Relaxed structures: F-43m BAs(110) on P42/mnm MgSb2O6(001)

4 cells of BAs(110) on 3 of MgSb2O6(001), with [1-10] along [110]; the film is strained by +3.2% and −2.7% in the plane and −0.4% along its normal. The learned potential PET-MAD placed the film on the substrate, for up to three pairs of terminations. DFT then relaxed up to 6 Å on each side of the interface, with the rest of the substrate held and the rest of the film rigid, and the same atoms of each slab alone.

The interface (56 As, 56 B, 12 Mg, 72 O and 24 Sb atoms), relaxed in r2SCAN+rVV10:
220
Lattice="4.6503 4.6503 0 -9.3006 4.6503 0 0 0 56" pbc="T T F"
O -5.927 3.37 7.34
O -1.277 3.37 7.34
O -8.02 5.928 7.343
O -3.37 5.928 7.343
O 1.28 5.928 7.343
O -5.927 8.02 7.34
Sb 0 0 7.779
Sb -4.65 4.65 7.779
Sb 0 4.65 7.779
Mg -2.326 2.324 8.954
Mg 2.325 2.324 8.954
Mg -2.326 6.974 8.954
O -0.915 0.913 9.255
O -3.736 3.735 9.255
O 0.914 3.735 9.255
O -5.565 5.564 9.255
O -0.915 5.564 9.255
O -3.736 8.385 9.255
O 1.405 1.403 10.752
O -6.056 3.246 10.751
O -1.405 3.246 10.751
O 3.245 3.246 10.751
Sb -4.649 4.649 10.791
Sb 0.001 4.649 10.791
O -3.246 6.054 10.752
O 1.405 6.054 10.752
Sb -4.649 9.299 10.791
Sb -2.325 2.325 12.25
Sb 2.326 2.325 12.25
Sb -2.325 6.975 12.25
O -0.921 0.924 12.256
O -3.727 3.727 12.257
O 0.923 3.727 12.257
O -5.572 5.574 12.256
O -0.921 5.574 12.256
O -3.727 8.378 12.257
Mg 0 0 13.819
O 1.437 1.437 13.819
O -6.087 3.213 13.819
O -1.437 3.213 13.819
O 3.213 3.213 13.819
Mg -4.65 4.65 13.819
Mg 0 4.65 13.819
O -3.213 6.087 13.819
O 1.437 6.087 13.819
O -0.921 0.921 15.405
Sb -2.325 2.325 15.37
Sb 2.325 2.325 15.37
O -3.729 3.729 15.405
O 0.921 3.729 15.405
O -5.571 5.571 15.405
O -0.921 5.571 15.405
Sb -2.325 6.975 15.37
O -3.729 8.38 15.405
Sb 0 0 16.896
O 1.404 1.404 16.861
O -6.055 3.246 16.861
O -1.404 3.246 16.861
O 3.246 3.246 16.861
Sb -4.65 4.65 16.896
Sb 0 4.65 16.896
O -3.246 6.055 16.861
O 1.404 6.055 16.861
O -0.888 0.888 18.446
Mg -2.325 2.325 18.446
Mg 2.325 2.325 18.446
O -3.762 3.762 18.446
O 0.888 3.762 18.446
O -5.539 5.539 18.446
O -0.888 5.539 18.446
Mg -2.325 6.975 18.446
O -3.762 8.412 18.446
O -1.429 3.252 20.029
Sb -0.02 4.647 19.976
Sb -4.641 4.662 20.037
O -7.891 6.037 20.031
O 1.366 6.065 20.023
O -6.046 7.881 20.029
Sb -4.651 9.288 19.973
O -6.03 3.244 20.064
O -3.241 6.063 20.067
O -0.95 0.918 21.428
O 0.898 3.708 21.433
Sb -2.351 2.312 21.491
O -0.943 5.553 21.481
Sb -6.977 6.96 21.52
O -3.716 8.393 21.464
O -3.704 3.744 21.572
O -5.556 5.576 21.557
Sb -2.31 6.995 21.561
O 3.102 3.281 23.041
Mg -0.039 4.551 22.983
Mg 4.621 4.65 22.962
O 1.345 1.525 23.079
O -1.381 3.024 23.096
O -6.044 3.29 23.098
O 1.442 5.972 23.051
O -3.219 6.186 23.138
Mg -4.6 4.725 23.364
O -0.924 5.561 24.383
O -3.839 8.409 24.487
Sb -2.254 2.06 24.584
O -0.808 0.682 24.714
Sb 2.11 2.5 24.693
Sb -2.284 7.117 24.677
O -3.35 3.882 24.966
O 0.485 3.853 24.95
O -5.621 5.398 25.121
B -0.409 4.828 25.407
B -4.557 9.12 25.438
As -2.358 4.137 26.537
B -5.853 5.609 26.463
As -7.956 5.552 26.703
As -5.509 7.747 26.78
B -2.57 2.138 26.862
As 0.218 6.007 27.046
As -5.102 4.696 28.225
B 0.479 1.78 28.301
B -3.123 5.103 28.279
As -2.884 7.148 28.251
B -0.813 7.29 28.345
As -1.491 1.352 28.374
As 0.801 3.856 28.417
B 2.847 3.991 28.379
B -2.461 2.225 30.014
As -2.181 4.257 29.973
As -7.982 5.443 29.996
B -5.944 5.664 29.955
As -5.642 7.717 30.035
B -3.62 8.016 29.997
B -0.14 4.571 30.076
As 0.134 6.585 30.067
As -1.597 1.355 31.694
B 0.444 1.638 31.695
B -5.369 2.801 31.695
As 0.728 3.68 31.694
B 2.769 3.964 31.695
As -5.085 4.843 31.694
B -3.044 5.126 31.695
As -2.759 7.168 31.694
B -2.462 2.22 33.379
As -2.178 4.261 33.378
B -0.137 4.545 33.379
As -7.991 5.424 33.378
B -5.95 5.707 33.379
As 0.147 6.587 33.378
As -5.666 7.749 33.378
B -3.625 8.033 33.379
As -1.597 1.355 35.062
B 0.444 1.638 35.063
B -5.369 2.801 35.063
As 0.728 3.68 35.062
B 2.769 3.964 35.063
As -5.085 4.843 35.062
B -3.044 5.126 35.063
As -2.759 7.168 35.062
B -2.462 2.22 36.746
As -2.178 4.261 36.746
B -0.137 4.545 36.746
As -7.991 5.424 36.746
B -5.95 5.707 36.746
As 0.147 6.587 36.746
As -5.666 7.749 36.746
B -3.625 8.033 36.746
As -1.597 1.355 38.43
B 0.444 1.638 38.43
B -5.369 2.801 38.43
As 0.728 3.68 38.43
B 2.769 3.964 38.43
As -5.085 4.843 38.43
B -3.044 5.126 38.43
As -2.759 7.168 38.43
B -2.462 2.22 40.114
As -2.178 4.261 40.113
B -0.137 4.545 40.114
As -7.991 5.424 40.113
B -5.95 5.707 40.114
As 0.147 6.587 40.113
As -5.666 7.749 40.113
B -3.625 8.033 40.114
As -1.597 1.355 41.797
B 0.444 1.638 41.798
B -5.369 2.801 41.798
As 0.728 3.68 41.797
B 2.769 3.964 41.798
As -5.085 4.843 41.797
B -3.044 5.126 41.798
As -2.759 7.168 41.797
B -2.462 2.22 43.482
As -2.178 4.261 43.481
B -0.137 4.545 43.482
As -7.991 5.424 43.481
B -5.95 5.707 43.482
As 0.147 6.587 43.481
As -5.666 7.749 43.481
B -3.625 8.033 43.482
B 0.441 1.643 45.149
B -5.371 2.805 45.149
B 2.767 3.968 45.149
B -3.046 5.13 45.149
As -1.6 1.361 45.16
As 0.725 3.686 45.16
As -5.087 4.849 45.16
As -2.762 7.174 45.16
B -2.462 2.221 46.85
As -2.152 4.238 46.845
B -0.136 4.546 46.85
As -7.965 5.401 46.845
B -5.949 5.708 46.85
As 0.173 6.564 46.845
As -5.64 7.726 46.845
B -3.624 8.034 46.85
B 0.254 1.83 48.12
B -5.559 2.992 48.12
B 2.579 4.155 48.12
B -3.234 5.317 48.12
As -1.635 1.396 48.65
As 0.691 3.721 48.65
As -5.122 4.883 48.65
As -2.797 7.209 48.65

The strained slab of F-43m BAs(110) alone (56 As and 56 B atoms), relaxed in r2SCAN+rVV10:
112
Lattice="4.6503 4.6503 0 -9.3006 4.6503 0 0 0 35.84" pbc="T T F"
As -2.266 4.284 6.857
As -8.079 5.447 6.857
As 0.059 6.609 6.857
As -5.754 7.772 6.857
B -2.705 2.398 7.39
B -0.38 4.723 7.39
B -6.193 5.886 7.39
B -3.868 8.211 7.39
As -1.617 1.31 8.663
B 0.398 1.62 8.663
B -5.414 2.783 8.663
As 0.708 3.636 8.663
B 2.724 3.946 8.663
As -5.105 4.798 8.663
B -3.089 5.108 8.663
As -2.779 7.123 8.663
As -2.225 4.243 10.341
As -8.038 5.406 10.341
As 0.1 6.568 10.341
As -5.713 7.731 10.341
B -2.514 2.207 10.356
B -0.189 4.533 10.356
B -6.002 5.695 10.356
B -3.677 8.02 10.356
As -1.641 1.335 12.027
B 0.399 1.619 12.028
B -5.413 2.781 12.028
As 0.684 3.66 12.027
B 2.724 3.944 12.028
As -5.129 4.823 12.027
B -3.088 5.106 12.028
As -2.804 7.148 12.027
B -2.507 2.2 13.712
As -2.223 4.242 13.711
B -0.182 4.525 13.712
As -8.036 5.404 13.711
B -5.995 5.688 13.712
As 0.102 6.567 13.711
As -5.71 7.729 13.711
B -3.67 8.013 13.712
As -1.641 1.335 15.395
B 0.399 1.619 15.396
B -5.413 2.781 15.396
As 0.684 3.66 15.395
B 2.724 3.944 15.396
As -5.129 4.823 15.395
B -3.088 5.106 15.396
As -2.804 7.148 15.395
B -2.507 2.2 17.079
As -2.223 4.242 17.079
B -0.182 4.525 17.079
As -8.036 5.404 17.079
B -5.995 5.688 17.079
As 0.102 6.567 17.079
As -5.71 7.729 17.079
B -3.67 8.013 17.079
As -1.641 1.335 18.763
B 0.399 1.619 18.763
B -5.413 2.781 18.763
As 0.684 3.66 18.763
B 2.724 3.944 18.763
As -5.129 4.823 18.763
B -3.088 5.106 18.763
As -2.804 7.148 18.763
B -2.507 2.2 20.447
As -2.223 4.242 20.446
B -0.182 4.525 20.447
As -8.036 5.404 20.446
B -5.995 5.688 20.447
As 0.102 6.567 20.446
As -5.71 7.729 20.446
B -3.67 8.013 20.447
As -1.641 1.335 22.13
B 0.399 1.619 22.131
B -5.413 2.781 22.131
As 0.684 3.66 22.13
B 2.724 3.944 22.131
As -5.129 4.823 22.13
B -3.088 5.106 22.131
As -2.804 7.148 22.13
B -2.507 2.2 23.814
As -2.223 4.242 23.814
B -0.182 4.525 23.814
As -8.036 5.404 23.814
B -5.995 5.688 23.814
As 0.102 6.567 23.814
As -5.71 7.729 23.814
B -3.67 8.013 23.814
As -1.644 1.341 25.493
B 0.397 1.623 25.482
B -5.416 2.785 25.482
As 0.681 3.666 25.493
B 2.722 3.948 25.482
As -5.132 4.829 25.493
B -3.091 5.11 25.482
As -2.807 7.154 25.493
B -2.506 2.201 27.183
As -2.197 4.218 27.178
B -0.181 4.526 27.183
As -8.009 5.381 27.178
B -5.994 5.689 27.183
As 0.129 6.544 27.178
As -5.684 7.706 27.178
B -3.669 8.014 27.183
B 0.209 1.81 28.453
B -5.603 2.972 28.453
B 2.534 4.135 28.453
B -3.278 5.298 28.453
As -1.679 1.376 28.983
As 0.646 3.701 28.983
As -5.167 4.864 28.983
As -2.842 7.189 28.983
